Relaxed structures: TiN(001) on HfC(110) (rock salt structure)

The metal film is strained to fit the substrate, and the learned potential PET-MAD placed it. DFT then relaxed the substrate's upper half and the film's two nearest planes, with the rest of the film rigid.

The interface (30 C, 30 Hf, 40 N and 40 Ti atoms), relaxed in r2SCAN+rVV10:
140
Lattice="6.5481 0 0 0 13.8907 0 0 0 26.3148" pbc="T T F"
C 0 2.315 5.5
C 3.274 2.315 5.5
C 0 6.945 5.5
C 3.274 6.945 5.5
C 0 11.575 5.5
C 3.274 11.575 5.5
Hf 0 0.001 5.58
Hf 3.274 0.001 5.58
Hf 0 4.631 5.58
Hf 3.274 4.631 5.58
Hf 0 9.261 5.58
Hf 3.274 9.261 5.58
C 1.637 0.001 7.022
C 4.911 0.001 7.022
C 1.637 4.631 7.022
C 4.911 4.631 7.022
C 1.637 9.261 7.022
C 4.911 9.261 7.022
Hf 1.637 2.316 7.056
Hf 4.912 2.316 7.056
Hf 1.637 6.946 7.056
Hf 4.912 6.946 7.056
Hf 1.637 11.576 7.056
Hf 4.912 11.576 7.056
Hf 0 0 8.716
Hf 3.274 0 8.716
C 0 2.315 8.716
C 3.274 2.315 8.716
Hf 0 4.63 8.716
Hf 3.274 4.63 8.716
C 0 6.945 8.716
C 3.274 6.945 8.716
Hf 0 9.26 8.716
Hf 3.274 9.26 8.716
C 0 11.576 8.716
C 3.274 11.576 8.716
Hf 1.652 6.931 10.307
Hf 4.913 6.943 10.281
C 1.649 9.259 10.282
C 4.898 9.26 10.283
Hf 1.635 11.576 10.28
Hf 4.898 11.588 10.31
C 1.609 0.004 10.4
C 4.877 0.009 10.426
Hf 1.652 2.314 10.383
Hf 4.898 2.314 10.385
C 1.672 4.619 10.425
C 4.944 4.625 10.399
Hf 6.547 9.261 11.75
Hf 0.065 4.59 11.948
Hf 3.379 4.689 11.95
Hf 3.275 9.258 11.915
Hf 3.173 13.83 11.949
Hf 6.489 0.029 11.954
C 0.003 2.311 12.024
C 0.021 6.972 11.972
C 3.238 7.006 11.979
C 3.311 11.51 11.974
C 6.526 11.547 11.976
C 3.278 2.324 12.108
Ti 4.908 7.192 13.312
Ti 1.638 11.32 13.302
Ti 1.503 7.082 13.419
N 1.572 9.169 13.417
N 4.974 9.345 13.43
Ti 5.03 11.442 13.434
Ti 0.021 2.304 14.022
N 5.929 0.336 14.341
N 0.666 4.265 14.336
N 3.403 5.578 14.342
N 3.192 12.895 14.345
Ti 4.013 1.045 14.52
Ti 2.586 3.547 14.514
N 1.937 1.637 14.59
N 4.66 2.958 14.593
Ti 5.322 4.833 14.632
Ti 0.007 9.255 14.639
Ti 1.271 13.661 14.634
N 6.313 7.139 14.676
N 0.258 11.354 14.682
Ti 3.28 5.854 16.366
Ti 3.31 12.628 16.366
Ti 5.857 0.165 16.602
N 3.934 0.891 16.577
N 2.661 3.704 16.577
Ti 0.738 4.43 16.601
N 5.261 5.084 16.615
Ti 5.921 7.157 16.587
N 3.951 7.869 16.588
N 0.021 9.244 16.64
N 2.638 10.615 16.589
Ti 0.668 11.33 16.59
N 1.333 13.402 16.617
Ti 1.945 1.622 16.655
N 0.023 2.298 16.671
Ti 4.65 2.977 16.654
N 1.381 6.463 16.698
N 5.209 12.026 16.703
Ti 2.05 8.514 16.761
Ti 4.539 9.971 16.762
N 5.916 0.213 18.734
Ti 3.951 0.908 18.734
N 1.987 1.603 18.734
Ti 0.022 2.297 18.734
N 4.606 2.992 18.734
Ti 2.642 3.686 18.734
N 0.677 4.381 18.734
Ti 5.261 5.075 18.734
N 3.296 5.77 18.734
Ti 1.332 6.464 18.734
N 5.916 7.159 18.734
Ti 3.951 7.853 18.734
N 1.987 8.548 18.734
Ti 0.022 9.242 18.734
N 4.606 9.937 18.734
Ti 2.642 10.631 18.734
N 0.677 11.326 18.734
Ti 5.261 12.021 18.734
N 3.296 12.715 18.734
Ti 1.332 13.41 18.734
Ti 5.916 0.213 20.847
N 3.951 0.908 20.847
Ti 1.987 1.602 20.847
N 0.022 2.297 20.847
Ti 4.606 2.992 20.847
N 2.642 3.686 20.847
Ti 0.677 4.381 20.847
N 5.261 5.075 20.847
Ti 3.296 5.77 20.847
N 1.332 6.464 20.847
Ti 5.916 7.159 20.847
N 3.951 7.853 20.847
Ti 1.987 8.548 20.847
N 0.022 9.242 20.847
Ti 4.606 9.937 20.847
N 2.642 10.631 20.847
Ti 0.677 11.326 20.847
N 5.261 12.021 20.847
Ti 3.296 12.715 20.847
N 1.332 13.41 20.847

The substrate's slab alone (30 C and 30 Hf atoms), relaxed in r2SCAN+rVV10:
60
Lattice="6.5481 0 0 0 13.8907 0 0 0 26.3148" pbc="T T F"
C 0 2.315 5.5
C 3.274 2.315 5.5
C 0 6.945 5.5
C 3.274 6.945 5.5
C 0 11.575 5.5
C 3.274 11.575 5.5
Hf 0 0.001 5.58
Hf 3.274 0.001 5.58
Hf 0 4.631 5.58
Hf 3.274 4.631 5.58
Hf 0 9.261 5.58
Hf 3.274 9.261 5.58
C 1.637 0.001 7.022
C 4.911 0.001 7.022
C 1.637 4.631 7.022
C 4.911 4.631 7.022
C 1.637 9.261 7.022
C 4.911 9.261 7.022
Hf 1.637 2.316 7.056
Hf 4.912 2.316 7.056
Hf 1.637 6.946 7.056
Hf 4.912 6.946 7.056
Hf 1.637 11.576 7.056
Hf 4.912 11.576 7.056
Hf 0 0 8.716
Hf 3.274 0 8.716
C 0 2.315 8.716
C 3.274 2.315 8.716
Hf 0 4.63 8.716
Hf 3.274 4.63 8.716
C 0 6.945 8.716
C 3.274 6.945 8.716
Hf 0 9.26 8.716
Hf 3.274 9.26 8.716
C 0 11.576 8.716
C 3.274 11.576 8.716
C 1.637 0.001 10.41
C 4.911 0.001 10.41
Hf 1.637 2.316 10.376
Hf 4.911 2.316 10.376
C 1.637 4.631 10.41
C 4.911 4.631 10.41
Hf 1.637 6.946 10.376
Hf 4.911 6.946 10.376
C 1.637 9.262 10.41
C 4.911 9.262 10.41
Hf 1.637 11.576 10.376
Hf 4.911 11.576 10.376
Hf 0 0.001 11.852
Hf 3.274 0.001 11.852
C 0 2.315 11.931
C 3.274 2.315 11.931
Hf 0 4.631 11.852
Hf 3.274 4.631 11.852
C 0 6.945 11.931
C 3.274 6.945 11.931
Hf 0 9.262 11.852
Hf 3.274 9.262 11.852
C 0 11.575 11.931
C 3.274 11.575 11.931

The strained film alone (40 N and 40 Ti atoms), relaxed in r2SCAN+rVV10:
80
Lattice="6.5481 0 0 0 13.8907 0 0 0 26.3148" pbc="T T F"
N 5.615 0.467 14.175
N 1.686 1.856 14.175
N 4.306 3.245 14.175
N 0.377 4.635 14.175
N 2.996 6.023 14.175
N 5.615 7.413 14.175
N 1.686 8.802 14.175
N 4.306 10.191 14.175
N 0.377 11.58 14.175
N 2.996 12.969 14.175
Ti 3.651 1.162 14.328
Ti 6.27 2.551 14.328
Ti 2.341 3.94 14.328
Ti 4.96 5.329 14.328
Ti 1.031 6.718 14.328
Ti 3.651 8.107 14.328
Ti 6.27 9.496 14.328
Ti 2.341 10.885 14.328
Ti 4.96 12.274 14.328
Ti 1.031 13.664 14.328
Ti 5.615 0.467 16.33
N 3.651 1.162 16.308
Ti 1.686 1.856 16.33
N 6.27 2.551 16.308
Ti 4.305 3.246 16.33
N 2.341 3.94 16.308
Ti 0.377 4.635 16.33
N 4.96 5.329 16.308
Ti 2.996 6.024 16.33
N 1.031 6.718 16.308
Ti 5.615 7.413 16.33
N 3.651 8.107 16.308
Ti 1.686 8.802 16.33
N 6.27 9.496 16.308
Ti 4.305 10.191 16.33
N 2.341 10.885 16.308
Ti 0.377 11.58 16.33
N 4.96 12.274 16.308
Ti 2.996 12.969 16.33
N 1.031 13.664 16.308
N 5.614 0.466 18.427
Ti 3.65 1.161 18.427
N 1.686 1.856 18.427
Ti 6.269 2.55 18.427
N 4.305 3.245 18.427
Ti 2.34 3.939 18.427
N 0.376 4.634 18.427
Ti 4.96 5.328 18.427
N 2.995 6.023 18.427
Ti 1.031 6.717 18.427
N 5.614 7.412 18.427
Ti 3.65 8.106 18.427
N 1.686 8.801 18.427
Ti 6.269 9.495 18.427
N 4.305 10.19 18.427
Ti 2.34 10.885 18.427
N 0.376 11.579 18.427
Ti 4.96 12.274 18.427
N 2.995 12.968 18.427
Ti 1.031 13.663 18.427
Ti 5.614 0.466 20.539
N 3.65 1.161 20.539
Ti 1.686 1.856 20.539
N 6.269 2.55 20.539
Ti 4.305 3.245 20.539
N 2.34 3.939 20.539
Ti 0.376 4.634 20.539
N 4.96 5.328 20.539
Ti 2.995 6.023 20.539
N 1.031 6.717 20.539
Ti 5.614 7.412 20.539
N 3.65 8.106 20.539
Ti 1.686 8.801 20.539
N 6.269 9.495 20.539
Ti 4.305 10.19 20.539
N 2.34 10.885 20.539
Ti 0.376 11.579 20.539
N 4.96 12.274 20.539
Ti 2.995 12.968 20.539
N 1.031 13.663 20.539
